Relaxed structures from a DFT study of an O vacancy near the interface of amorphous HfO2 on amorphous SiO2

They can include metastable forms and reference structures, such as a clean host or a free molecule. Learned potentials proposed many of the starting structures, and made any amorphous part.

A periodic cell (Hf40O149Si35, charge +2), relaxed in HSE06:
224
Lattice="11 0 0 0 11 0 0 0 24.3671" pbc="T T T"
O 7.031 3.68 0.095
Hf 8.035 7.366 0.087
Si 7.991 2.365 0.176
Hf 3.265 10.76 0.23
O 0.762 8.68 0.433
O 1.185 3.277 0.564
O 7.036 1.244 0.936
Hf 4.338 7.619 0.885
O 9.319 2.813 1.043
Hf 10.615 4.668 1.108
O 6.258 8.032 1.228
Hf 10.794 10.287 1.212
O 1.567 0.263 1.288
O 8.741 5.796 1.366
O 9.034 8.714 1.384
Hf 7.287 10.091 1.472
O 3.957 0.88 1.864
O 3.371 9.257 1.895
O 9.099 0.164 1.958
Hf 2.222 2.125 2.064
O 0.645 5.932 2.293
O 4.209 3.367 2.477
O 3.463 6.708 2.468
Hf 5.677 1.95 2.631
O 7.408 2.998 2.932
O 0.245 9.125 2.918
O 5.833 10.808 2.893
O 0.267 1.642 2.997
Hf 9.306 1.917 3.061
Hf 7.898 4.956 3.05
O 9.837 4.174 3.195
Hf 1.703 7.677 3.211
O 7.621 9.252 3.325
O 1.718 3.613 3.427
Hf 9.389 8.342 3.412
O 5.962 5.511 3.518
Hf 3.706 10.48 3.497
Hf 3.963 5.043 3.626
O 2.598 1.075 3.948
O 8.325 6.699 4.128
Hf 0.417 5.064 4.294
O 8.261 0.652 4.364
O 10.968 7.173 4.452
O 2.756 8.809 4.502
O 5.446 1.704 4.602
O 2.236 6.037 4.608
Hf 6.686 10.235 4.817
Hf 1.161 2.079 4.981
O 10.033 2.397 5.181
O 4.69 10.239 5.201
O 7.618 4.484 5.334
O 9.377 9.101 5.341
O 3.923 3.951 5.356
Hf 6.614 6.363 5.414
O 6.191 8.304 5.391
O 4.575 6.355 5.606
O 0.343 0.246 5.668
O 1.284 3.962 5.852
O 10.185 5.356 5.969
Hf 9.272 0.426 6.084
Hf 4.175 8.421 6.139
Hf 4.502 2.222 6.265
Hf 9.917 7.366 6.255
Hf 9.039 3.715 6.448
O 2.485 1.714 6.624
Hf 2.773 5.222 6.599
O 7.384 10.707 6.678
O 8.039 6.784 6.989
O 8.442 1.912 7.172
Hf 0.931 10.12 7.158
O 0.466 8.099 7.305
O 2.88 9.806 7.284
O 3.11 7.094 7.443
O 4.967 0.617 7.49
O 5.966 2.91 7.557
O 9.923 10.389 7.778
O 5.128 8.736 7.922
O 3.438 3.778 7.985
O 0.072 3.013 8.136
Hf 6.851 1.006 8.184
O 1.226 5.575 8.156
O 8.913 4.407 8.343
O 5.684 5.781 8.351
Hf 1.9 2.283 8.502
O 1.056 0.396 8.709
Hf 7.702 6.015 8.865
Hf 4.071 10.441 8.896
Hf 1.806 7.397 8.985
Hf 5.187 3.922 9.187
Hf 10.813 4.619 9.26
Hf 4.91 7.446 9.407
O 3.432 1.384 9.514
O 6.161 10.471 9.512
O 9.611 6.508 9.564
O 8.484 1.063 9.667
O 3.241 8.692 9.671
Hf 10.21 10.821 9.737
O 0.475 8.895 9.841
O 6.99 7.588 9.878
O 3.42 6.16 10.01
O 6.024 2.175 10.062
O 7.001 4.529 10.138
O 1.4 3.629 10.359
Hf 8.004 2.813 10.649
O 9.1 9.308 10.714
O 0.951 6.373 10.759
O 9.813 3.731 10.922
Hf 10.362 7.688 10.893
Hf 7.078 9.443 10.912
O 4.069 3.791 10.953
O 10.896 1 11.109
O 5.218 8.419 11.324
O 4.029 10.705 11.269
Hf 4.219 1.781 11.415
Hf 2.585 5.121 11.512
Hf 0.285 2.699 11.929
Si 4.22 9.39 12.17
O 7.226 10.858 12.236
O 2.405 2.018 12.35
O 7.885 2.372 12.51
O 2.872 8.743 12.786
O 5.422 1.647 12.948
O 9.882 7.215 12.916
Si 6.954 1.182 13.118
O 1.033 4.413 13.071
O 3.513 5.926 13.068
O 7.377 8.213 13.125
O 5.126 9.718 13.505
Si 1.888 1.495 13.834
O 0.357 1.947 13.791
Si 8.457 7.259 13.853
O 2.044 10.916 13.882
Si 2.212 9.368 14.137
O 7.841 5.838 14.202
O 0.733 8.718 14.224
Si 6.138 8.688 14.201
O 9.7 4.108 14.331
Si 4.356 6.02 14.431
Si 10.768 7.499 14.422
Si 0.282 4.529 14.538
O 5.405 7.29 14.466
O 7.369 0.918 14.646
O 5.109 4.595 14.631
O 0.437 6.144 14.835
O 2.82 2.202 14.912
O 9.335 7.857 15.098
Si 8.443 4.672 15.206
O 7.026 9.405 15.339
O 3.051 9.132 15.475
O 7.228 3.755 15.751
O 3.493 6.238 15.794
Si 7.683 10.859 15.798
O 0.768 3.873 15.915
Si 5.609 3.848 15.99
O 9.259 10.936 16.183
O 4.968 2.382 16.274
Si 3.415 1.94 16.391
O 9.164 5.347 16.466
O 3.067 0.424 16.784
O 0.34 1.417 16.873
Si 3.335 9.852 16.908
O 6.966 0.247 17.174
Si 0.944 2.902 17.201
O 5.061 4.735 17.247
Si 4.178 6.106 17.265
O 4.865 9.795 17.317
Si 10.01 0.666 17.436
O 2.547 2.829 17.431
O 5.262 7.26 17.559
Si 8.958 5.703 18.023
O 2.47 9.032 17.98
Si 6.123 10.297 18.149
O 9.167 1.838 18.197
O 7.617 6.515 18.185
O 3.036 6.389 18.376
O 10.208 6.59 18.491
O 0.209 3.417 18.552
O 6.925 8.97 18.597
O 10.324 10.558 18.57
Si 6.43 7.438 18.657
O 8.775 4.349 18.858
Si 9.712 3.074 19.103
Si 2.628 7.826 19.057
O 5.827 0.158 19.47
O 1.216 7.652 19.746
Si 10.68 7.255 19.878
O 5.96 7.018 20.147
Si 9.834 10.204 20.077
O 3.713 8.305 20.172
O 9.851 8.601 20.231
O 8.338 10.739 20.363
Si 6.913 0.452 20.627
O 9.62 2.772 20.698
O 7.122 2.037 20.761
O 10.473 6.168 21.065
Si 4.75 7.488 21.117
O 10.86 10.922 21.111
Si 8.276 2.782 21.61
O 3.924 6.237 21.708
O 7.755 4.259 21.991
O 6.261 10.917 21.993
O 5.398 8.434 22.284
O 1.054 7.51 22.523
Si 0.415 0.342 22.556
O 0.985 1.875 22.568
Si 10.685 6.587 22.616
O 5.176 4.194 22.715
O 2.579 4.109 22.796
Si 3.863 5.125 22.894
O 1.718 10.292 22.892
O 8.465 1.995 23.032
Si 6.095 9.709 23.01
O 9.443 7.449 23.125
Si 6.672 4.6 23.152
Si 1.6 8.68 23.449
Si 1.943 2.801 23.507
O 6.782 6.136 23.548
O 10.834 5.36 23.665
O 10.421 0.026 23.757
O 3.172 8.637 23.84
O 7.483 9.353 23.776
O 3.051 1.791 24.13
O 3.926 5.938 24.284
O 5.221 10.243 24.286

A periodic cell (Hf40O149Si35, charge +2), relaxed in HSE06:
224
Lattice="11 0 0 0 11 0 0 0 24.3671" pbc="T T T"
O 7.028 3.651 0.098
Hf 8.024 7.355 0.102
Si 8.011 2.348 0.172
Hf 3.244 10.718 0.261
O 0.77 8.62 0.451
O 1.165 3.286 0.577
O 7.064 1.21 0.925
Hf 4.328 7.585 0.918
O 9.329 2.811 1.046
Hf 10.598 4.684 1.127
Hf 10.784 10.211 1.219
O 1.533 0.229 1.338
O 8.721 5.756 1.332
O 6.246 8.027 1.254
O 9.036 8.684 1.428
Hf 7.328 10.078 1.502
O 3.956 0.832 1.871
O 3.376 9.235 1.923
O 9.143 0.17 1.981
Hf 2.237 2.119 2.051
O 4.206 3.296 2.383
O 0.596 5.963 2.351
O 3.416 6.678 2.482
Hf 5.694 1.912 2.607
O 7.419 2.951 2.92
O 5.858 10.8 2.899
O 0.312 1.766 3.034
Hf 7.829 4.931 3.006
O 0.239 9.088 2.966
Hf 9.329 1.933 3.073
O 9.813 4.193 3.208
Hf 1.702 7.662 3.274
O 1.857 3.713 3.396
O 7.665 9.274 3.368
Hf 3.823 4.916 3.541
O 5.871 5.448 3.484
Hf 9.397 8.299 3.509
Hf 3.711 10.481 3.517
O 2.615 1.094 3.953
O 8.249 6.668 4.034
Hf 0.373 5.088 4.341
O 8.3 0.653 4.381
O 2.779 8.816 4.544
O 5.462 1.728 4.592
O 2.227 6.057 4.648
O 10.946 7.15 4.572
Hf 6.711 10.255 4.836
Hf 1.187 2.11 4.99
O 10.038 2.438 5.199
O 4.715 10.279 5.214
O 3.96 3.99 5.347
O 7.565 4.472 5.28
Hf 6.56 6.364 5.339
O 6.169 8.325 5.364
O 9.349 9.009 5.452
O 0.373 0.278 5.64
O 1.307 3.984 5.832
O 4.575 6.402 5.765
O 10.136 5.34 6.037
Hf 9.309 0.436 6.099
Hf 4.204 8.476 6.171
Hf 4.551 2.266 6.268
Hf 8.954 3.722 6.432
Hf 9.916 7.332 6.47
O 2.535 1.756 6.626
Hf 2.814 5.277 6.607
O 7.417 10.708 6.699
O 7.888 6.736 6.96
Hf 1.026 10.17 7.126
O 8.467 1.906 7.169
O 2.979 9.888 7.236
O 0.602 8.17 7.255
O 5.012 0.671 7.521
O 6.03 2.958 7.565
O 3.188 7.12 7.631
O 10.004 10.425 7.767
O 3.497 3.827 7.987
O 5.167 8.783 7.991
O 0.113 3.008 8.123
O 1.267 5.585 8.061
Hf 6.905 1.008 8.209
O 8.86 4.375 8.375
Hf 1.942 2.319 8.512
O 5.676 5.869 8.584
O 1.168 0.403 8.703
O 9.823 6.68 8.814
Hf 7.745 6.023 8.871
Hf 4.109 10.486 8.909
Hf 1.591 7.414 9.034
Hf 5.234 3.9 9.223
Hf 10.832 4.66 9.172
Hf 4.569 7.424 9.293
O 3.497 1.453 9.526
O 6.272 10.469 9.52
O 8.545 1.143 9.649
O 3.046 8.804 9.626
Hf 10.28 10.877 9.726
O 0.294 8.891 9.822
O 6.052 2.184 10.097
O 3.136 6.269 10.127
O 7.026 4.54 10.154
O 1.408 3.657 10.342
O 7.85 7.455 10.307
Hf 8.045 2.849 10.646
O 0.603 6.303 10.625
Hf 9.956 7.671 10.622
O 9.14 9.563 10.815
O 9.822 3.818 10.89
O 0.007 1.074 11.049
O 4.075 3.845 10.967
Hf 7.144 9.454 10.97
O 5.224 8.363 11.108
O 4.102 10.704 11.209
Hf 4.237 1.809 11.436
Hf 2.522 5.082 11.563
Hf 0.262 2.755 11.911
Si 4.243 9.329 12.036
O 2.424 2.083 12.339
O 7.239 10.878 12.251
O 7.947 2.38 12.511
O 2.898 8.715 12.682
O 9.834 7.199 12.756
O 5.46 1.678 12.954
Si 6.994 1.212 13.123
O 1.028 4.423 13.073
O 3.478 5.916 13.094
O 7.331 8.192 13.068
O 5.155 9.638 13.363
O 0.35 1.935 13.749
Si 8.443 7.226 13.731
Si 1.882 1.492 13.789
O 2.084 10.913 13.756
Si 2.225 9.361 14.023
O 7.827 5.817 14.132
O 0.741 8.724 14.079
Si 10.75 7.521 14.242
Si 6.128 8.658 14.171
O 9.695 4.107 14.328
Si 4.334 6.006 14.447
Si 0.265 4.563 14.535
O 5.392 7.272 14.479
O 5.085 4.577 14.632
O 7.396 0.934 14.651
O 0.402 6.184 14.752
O 2.795 2.171 14.9
O 9.327 7.874 14.944
Si 8.422 4.683 15.176
O 7 9.414 15.291
O 3.04 9.139 15.387
O 7.217 3.754 15.728
O 3.482 6.221 15.815
Si 7.682 10.845 15.783
O 0.769 3.914 15.908
Si 5.597 3.825 15.982
O 9.256 10.899 16.185
O 4.951 2.357 16.256
Si 3.396 1.909 16.374
O 9.121 5.395 16.428
O 3.042 0.391 16.763
O 0.316 1.43 16.825
Si 3.327 9.815 16.848
O 6.959 0.223 17.158
Si 0.932 2.907 17.174
O 5.06 4.704 17.248
Si 4.172 6.072 17.282
O 4.859 9.781 17.267
Si 10.012 0.656 17.419
O 2.533 2.808 17.409
O 5.248 7.233 17.576
O 2.488 8.962 17.916
Si 8.946 5.703 18
Si 6.1 10.284 18.13
O 9.158 1.819 18.181
O 7.617 6.521 18.212
O 3.033 6.339 18.399
O 0.197 3.408 18.529
O 10.209 6.564 18.482
O 6.889 8.96 18.606
O 10.365 10.57 18.564
Si 6.413 7.424 18.675
O 8.758 4.33 18.802
Si 2.626 7.794 19.04
Si 9.698 3.064 19.076
O 5.818 0.158 19.448
O 1.208 7.647 19.725
Si 10.674 7.245 19.865
Si 9.845 10.2 20.06
O 5.944 6.995 20.162
O 3.701 8.283 20.164
O 9.845 8.595 20.201
O 8.347 10.743 20.316
Si 6.917 0.438 20.602
O 9.607 2.779 20.675
O 7.118 2.023 20.762
O 10.457 6.169 21.064
Si 4.734 7.475 21.127
O 10.858 10.897 21.124
Si 8.273 2.774 21.602
O 3.907 6.229 21.734
O 7.746 4.247 21.995
O 6.292 10.882 21.97
O 5.388 8.423 22.287
O 1.041 7.504 22.512
Si 0.405 0.308 22.575
O 0.967 1.845 22.595
Si 10.669 6.584 22.617
O 5.171 4.179 22.722
O 2.575 4.08 22.807
Si 3.855 5.104 22.91
O 1.714 10.263 22.92
O 8.487 1.992 23.025
Si 6.085 9.701 23.011
O 9.427 7.447 23.13
Si 6.667 4.583 23.161
Si 1.917 2.788 23.528
Si 1.601 8.643 23.462
O 6.772 6.118 23.568
O 10.832 5.368 23.677
O 7.464 9.344 23.806
O 10.409 10.97 23.769
O 3.169 8.595 23.865
O 3.007 1.774 24.186
O 5.184 10.26 24.249
O 3.921 5.902 24.31

A periodic cell (Hf40O149Si35, charge +1, net moment 1 μB), relaxed in HSE06:
224
Lattice="11 0 0 0 11 0 0 0 24.3671" pbc="T T T"
O 7.014 3.703 0.06
Hf 8.028 7.371 0.115
Si 7.974 2.394 0.178
Hf 3.289 10.772 0.23
O 1.179 3.278 0.55
O 0.775 8.717 0.486
O 7.019 1.279 0.939
Hf 4.329 7.612 0.89
O 9.29 2.832 1.064
Hf 10.597 4.649 1.123
O 6.24 8.031 1.208
O 1.592 0.273 1.27
Hf 10.794 10.348 1.266
O 9.03 8.74 1.37
O 8.72 5.853 1.47
Hf 7.257 10.108 1.465
O 3.961 0.906 1.873
O 3.407 9.285 1.878
O 9.043 0.162 1.952
Hf 2.206 2.117 2.06
O 0.659 5.896 2.269
O 4.193 3.402 2.52
O 3.455 6.717 2.473
Hf 5.65 1.974 2.689
O 0.195 1.531 2.949
O 0.212 9.143 2.936
O 5.821 10.812 2.917
O 7.378 3.035 2.97
Hf 9.25 1.905 3.072
O 9.827 4.152 3.207
Hf 7.911 4.984 3.179
Hf 1.655 7.665 3.199
O 7.55 9.177 3.283
O 1.594 3.53 3.408
Hf 9.347 8.326 3.378
Hf 3.709 10.479 3.495
O 5.991 5.526 3.621
Hf 4.006 5.096 3.672
O 2.544 1.035 3.926
O 8.185 0.622 4.342
Hf 0.404 5.028 4.287
O 8.349 6.705 4.297
O 10.936 7.148 4.375
O 2.741 8.787 4.473
O 5.353 1.704 4.628
O 2.206 6.012 4.595
Hf 6.67 10.142 4.824
Hf 1.108 2.016 4.965
O 9.984 2.346 5.17
O 4.678 10.188 5.207
O 3.871 3.912 5.341
O 9.292 9.125 5.281
O 7.657 4.463 5.424
O 6.165 8.219 5.441
O 4.514 6.313 5.566
Hf 6.572 6.273 5.622
O 0.269 0.204 5.66
O 1.246 3.902 5.818
O 10.186 5.339 5.964
Hf 9.186 0.402 6.07
Hf 4.135 8.379 6.119
Hf 9.831 7.338 6.158
Hf 4.433 2.208 6.323
Hf 9.107 3.668 6.536
O 2.409 1.656 6.621
Hf 2.726 5.161 6.578
O 7.299 10.703 6.675
O 8.084 6.809 7.06
O 8.371 1.893 7.163
O 0.4 8.08 7.182
Hf 0.817 10.126 7.191
O 3.141 7.019 7.423
O 2.75 9.687 7.369
O 4.874 0.571 7.526
O 5.881 2.899 7.594
O 9.813 10.351 7.756
O 5.073 8.736 7.896
O 3.388 3.714 7.96
O 1.189 5.566 8.038
O 0.026 3.065 8.072
O 5.801 5.778 8.128
Hf 6.755 1.011 8.21
O 8.876 4.353 8.423
Hf 1.831 2.257 8.504
O 0.889 0.455 8.691
Hf 1.704 7.446 8.766
Hf 7.748 6.015 8.918
Hf 4.02 10.346 8.934
Hf 5.095 4.012 9.245
Hf 10.827 4.649 9.295
Hf 4.917 7.376 9.355
O 3.322 1.276 9.514
O 8.418 1.114 9.648
O 6.098 10.453 9.558
O 9.632 6.423 9.685
O 3.207 8.492 9.678
O 0.446 8.946 9.664
Hf 10.084 10.848 9.724
O 6.956 7.588 9.848
O 3.807 5.796 9.942
O 5.957 2.202 10.055
O 6.901 4.594 10.179
O 1.379 3.58 10.324
O 1.106 6.336 10.495
Hf 7.951 2.875 10.626
O 9.074 9.279 10.683
O 9.81 3.69 10.924
Hf 10.476 7.765 10.905
O 3.984 3.645 11.021
Hf 7.044 9.389 10.96
O 10.823 0.939 11.136
O 5.15 8.342 11.3
O 3.911 10.582 11.255
Hf 4.175 1.67 11.4
Hf 2.605 5.093 11.456
Hf 0.274 2.638 11.926
Si 4.181 9.304 12.196
O 7.309 10.892 12.168
O 2.356 1.874 12.356
O 7.812 2.43 12.483
O 0.216 7.715 12.688
O 5.399 1.547 12.922
O 1.029 4.37 13.02
O 3.495 5.922 13.015
O 7.322 8.223 12.979
O 2.905 8.706 12.987
Si 6.958 1.174 13.075
Si 8.468 7.146 13.439
O 5.207 9.72 13.414
O 0.323 1.929 13.801
Si 1.837 1.413 13.858
O 1.913 10.836 13.995
O 7.792 5.828 14.055
Si 6.176 8.668 14.143
O 9.677 4.127 14.32
Si 0.058 7.556 14.277
Si 4.351 6.037 14.37
O 5.42 7.281 14.382
Si 2.317 9.35 14.372
Si 0.271 4.526 14.492
O 9.462 7.831 14.513
O 7.413 0.895 14.594
O 5.079 4.602 14.584
O 0.419 6.102 14.806
O 2.808 2.113 14.914
O 1.016 8.624 14.97
Si 8.415 4.751 15.133
O 7.065 9.366 15.291
O 3.423 9.324 15.538
O 7.229 3.802 15.699
O 3.532 6.31 15.754
Si 7.676 10.835 15.757
O 0.731 3.834 15.868
Si 5.615 3.888 15.943
O 4.979 2.427 16.238
O 9.23 10.901 16.227
Si 3.437 1.972 16.392
O 9.036 5.538 16.389
O 3.172 0.495 16.944
O 0.356 1.386 16.867
Si 3.4 9.919 17.041
O 6.856 0.24 17.074
Si 0.946 2.892 17.158
O 5.083 4.779 17.201
Si 4.268 6.191 17.204
Si 10.04 0.621 17.445
O 2.549 2.891 17.386
O 5.439 7.278 17.436
O 4.814 9.746 17.716
Si 8.964 5.707 17.986
O 2.383 9.072 17.957
O 9.195 1.766 18.244
Si 6.195 10.329 18.207
O 3.173 6.505 18.348
O 7.691 6.523 18.416
O 0.227 3.396 18.521
O 10.261 6.512 18.482
Si 6.488 7.503 18.645
O 7.063 9.014 18.571
O 10.38 10.519 18.578
O 8.78 4.282 18.697
Si 2.622 7.882 19.04
Si 9.734 3.058 19.07
O 5.977 0.23 19.504
O 1.24 7.568 19.735
Si 10.7 7.204 19.867
O 5.877 7.141 20.097
Si 9.902 10.173 20.089
O 3.631 8.405 20.207
O 9.895 8.568 20.218
O 8.431 10.743 20.43
Si 7.028 0.492 20.681
O 9.671 2.86 20.687
O 7.211 2.079 20.784
O 10.479 6.152 21.084
Si 4.696 7.574 21.104
O 10.933 10.887 21.123
Si 8.345 2.851 21.624
O 3.907 6.298 21.704
O 7.791 4.319 21.987
O 6.334 10.97 22.03
O 5.379 8.504 22.264
Si 0.443 0.341 22.576
O 1.005 1.877 22.563
O 5.187 4.242 22.648
Si 10.661 6.595 22.633
O 1.028 7.526 22.568
O 2.587 4.124 22.781
Si 3.865 5.156 22.865
O 1.742 10.298 22.924
O 8.52 2.058 23.044
Si 6.113 9.74 23.011
Si 6.675 4.636 23.126
O 9.416 7.457 23.123
Si 1.957 2.814 23.501
O 6.774 6.165 23.545
Si 1.595 8.69 23.491
O 10.785 5.366 23.686
O 10.442 0.037 23.775
O 3.176 8.631 23.848
O 7.486 9.353 23.782
O 3.07 1.81 24.125
O 3.93 5.934 24.273
O 5.247 10.282 24.288

A periodic cell (Hf40O149Si35), relaxed in HSE06:
224
Lattice="11 0 0 0 11 0 0 0 24.3671" pbc="T T T"
O 7.008 3.7 0.049
Hf 8.019 7.37 0.136
Si 7.971 2.394 0.171
Hf 3.302 10.778 0.23
O 0.776 8.746 0.534
O 1.17 3.282 0.558
O 7.014 1.281 0.926
Hf 4.315 7.609 0.898
O 9.279 2.83 1.068
Hf 10.572 4.644 1.139
O 6.225 8.031 1.202
O 1.618 0.274 1.278
Hf 10.803 10.396 1.338
O 9.017 8.736 1.385
O 8.701 5.859 1.504
Hf 7.249 10.11 1.473
O 3.967 0.917 1.876
O 3.446 9.304 1.869
O 9.01 0.159 1.966
Hf 2.204 2.116 2.067
O 0.642 5.882 2.28
O 4.162 3.408 2.537
O 3.437 6.722 2.48
Hf 5.635 1.98 2.708
O 0.157 1.453 2.915
O 5.826 10.82 2.928
O 7.362 3.035 2.981
O 0.188 9.139 2.968
Hf 9.227 1.898 3.091
O 9.807 4.139 3.217
Hf 7.894 4.987 3.231
Hf 1.625 7.648 3.219
O 7.524 9.152 3.285
O 1.528 3.487 3.413
Hf 9.322 8.305 3.391
Hf 3.712 10.479 3.499
Hf 3.997 5.105 3.697
O 5.975 5.523 3.661
O 2.526 1.026 3.921
Hf 0.383 5.007 4.309
O 8.344 6.695 4.335
O 8.17 0.607 4.353
O 10.917 7.13 4.387
O 2.732 8.787 4.458
O 5.318 1.711 4.635
O 2.183 6 4.594
Hf 6.668 10.107 4.842
Hf 1.102 1.996 4.987
O 9.981 2.334 5.168
O 4.679 10.173 5.205
O 3.855 3.909 5.346
O 9.265 9.114 5.29
O 7.651 4.452 5.447
O 6.147 8.187 5.461
O 4.474 6.306 5.59
O 0.265 0.184 5.672
Hf 6.537 6.245 5.706
O 1.242 3.893 5.82
O 10.172 5.323 5.99
Hf 9.181 0.374 6.079
Hf 4.104 8.379 6.138
Hf 9.815 7.323 6.179
Hf 4.421 2.213 6.349
O 2.398 1.655 6.626
Hf 9.102 3.641 6.569
Hf 2.712 5.164 6.603
O 7.292 10.674 6.687
O 8.074 6.8 7.08
O 8.354 1.867 7.151
O 0.399 8.069 7.173
Hf 0.818 10.106 7.209
O 2.761 9.713 7.341
O 3.096 7.032 7.437
O 4.867 0.566 7.529
O 5.88 2.892 7.605
O 9.809 10.35 7.765
O 5.059 8.73 7.896
O 0.011 3.048 8.047
O 3.386 3.701 7.958
O 1.185 5.542 8.036
O 5.809 5.773 8.082
Hf 6.749 0.987 8.229
Hf 1.818 2.241 8.528
O 8.834 4.292 8.46
O 0.902 0.436 8.705
Hf 1.646 7.431 8.814
Hf 7.756 6.018 8.947
Hf 4.019 10.342 8.949
Hf 5.092 4.005 9.253
Hf 10.819 4.63 9.29
Hf 4.89 7.372 9.355
O 3.328 1.271 9.523
O 9.684 6.429 9.55
O 8.419 1.114 9.641
O 6.076 10.446 9.568
O 3.173 8.492 9.662
O 0.394 8.92 9.668
Hf 10.093 10.799 9.743
O 6.927 7.588 9.824
O 3.8 5.78 9.935
O 5.956 2.201 10.06
O 6.877 4.604 10.184
O 1.374 3.543 10.312
O 1.076 6.267 10.503
Hf 7.962 2.881 10.603
O 9.059 9.271 10.675
O 9.818 3.695 10.93
O 3.979 3.636 11.024
Hf 10.407 7.682 10.987
Hf 7.052 9.361 10.993
O 10.814 0.937 11.136
O 5.116 8.331 11.283
O 3.909 10.581 11.283
Hf 4.188 1.662 11.412
Hf 2.594 5.078 11.471
Hf 0.268 2.627 11.938
O 7.322 10.919 12.13
Si 4.202 9.302 12.224
O 2.363 1.88 12.363
O 7.832 2.441 12.465
O 0.423 7.734 12.638
O 5.42 1.558 12.931
O 7.328 8.226 12.898
O 1.042 4.363 13.022
O 3.498 5.934 13
O 2.945 8.705 13.034
Si 6.984 1.183 13.06
Si 8.584 7.095 13.11
O 5.264 9.703 13.411
O 0.33 1.916 13.809
Si 1.85 1.417 13.865
O 7.821 5.866 13.921
O 1.95 10.845 14.005
Si 6.259 8.629 14.101
Si 0.072 7.579 14.202
Si 4.364 6.057 14.35
O 9.478 7.812 14.329
O 9.695 4.174 14.351
O 5.451 7.273 14.366
Si 2.314 9.349 14.393
Si 0.282 4.569 14.495
O 7.461 0.883 14.571
O 5.052 4.603 14.565
O 0.462 6.138 14.788
O 2.819 2.12 14.922
O 0.99 8.652 14.968
Si 8.399 4.87 15.06
O 7.124 9.341 15.264
O 3.407 9.328 15.575
O 7.239 3.883 15.655
O 3.559 6.349 15.743
Si 7.703 10.81 15.729
O 0.752 3.858 15.867
Si 5.633 3.918 15.917
O 5.011 2.451 16.226
O 9.245 10.892 16.243
O 8.956 5.683 16.348
Si 3.471 1.993 16.39
O 0.375 1.395 16.858
O 6.838 0.214 17.024
O 3.24 0.518 16.967
Si 0.967 2.904 17.145
Si 3.407 9.936 17.065
O 5.086 4.793 17.184
Si 4.311 6.226 17.181
Si 10.064 0.622 17.442
O 2.57 2.902 17.384
O 5.53 7.263 17.407
O 4.812 9.706 17.754
Si 8.966 5.739 17.949
O 2.368 9.13 18
O 9.21 1.756 18.244
Si 6.204 10.319 18.183
O 3.234 6.578 18.334
O 0.248 3.391 18.517
O 10.288 6.495 18.469
O 8.799 4.274 18.581
O 7.741 6.531 18.552
O 7.092 9.023 18.567
O 10.426 10.536 18.589
Si 6.519 7.511 18.658
Si 9.74 3.071 19.035
Si 2.631 7.917 19.049
O 6.003 0.245 19.468
O 1.26 7.534 19.734
Si 10.712 7.192 19.857
O 5.847 7.178 20.089
Si 9.924 10.175 20.087
O 3.606 8.439 20.247
O 9.922 8.568 20.201
O 8.448 10.742 20.413
Si 7.043 0.487 20.658
O 9.653 2.909 20.657
O 7.215 2.074 20.78
O 10.482 6.159 21.091
Si 4.679 7.592 21.115
O 10.921 10.883 21.159
Si 8.341 2.867 21.611
O 3.898 6.304 21.704
O 7.767 4.328 21.972
O 6.346 10.946 21.997
O 5.374 8.498 22.285
Si 0.43 0.345 22.611
O 0.99 1.882 22.577
O 5.173 4.247 22.648
Si 10.64 6.602 22.643
O 1.002 7.541 22.605
O 2.572 4.129 22.78
Si 3.85 5.161 22.865
O 1.732 10.305 22.948
O 8.531 2.079 23.033
Si 6.121 9.741 23.008
Si 6.662 4.639 23.124
O 9.387 7.458 23.121
Si 1.948 2.82 23.51
Si 1.577 8.703 23.529
O 6.765 6.163 23.554
O 10.756 5.372 23.7
O 10.444 0.052 23.824
O 7.486 9.354 23.789
O 3.164 8.632 23.858
O 3.068 1.82 24.123
O 3.912 5.933 24.274
O 5.254 10.308 24.27
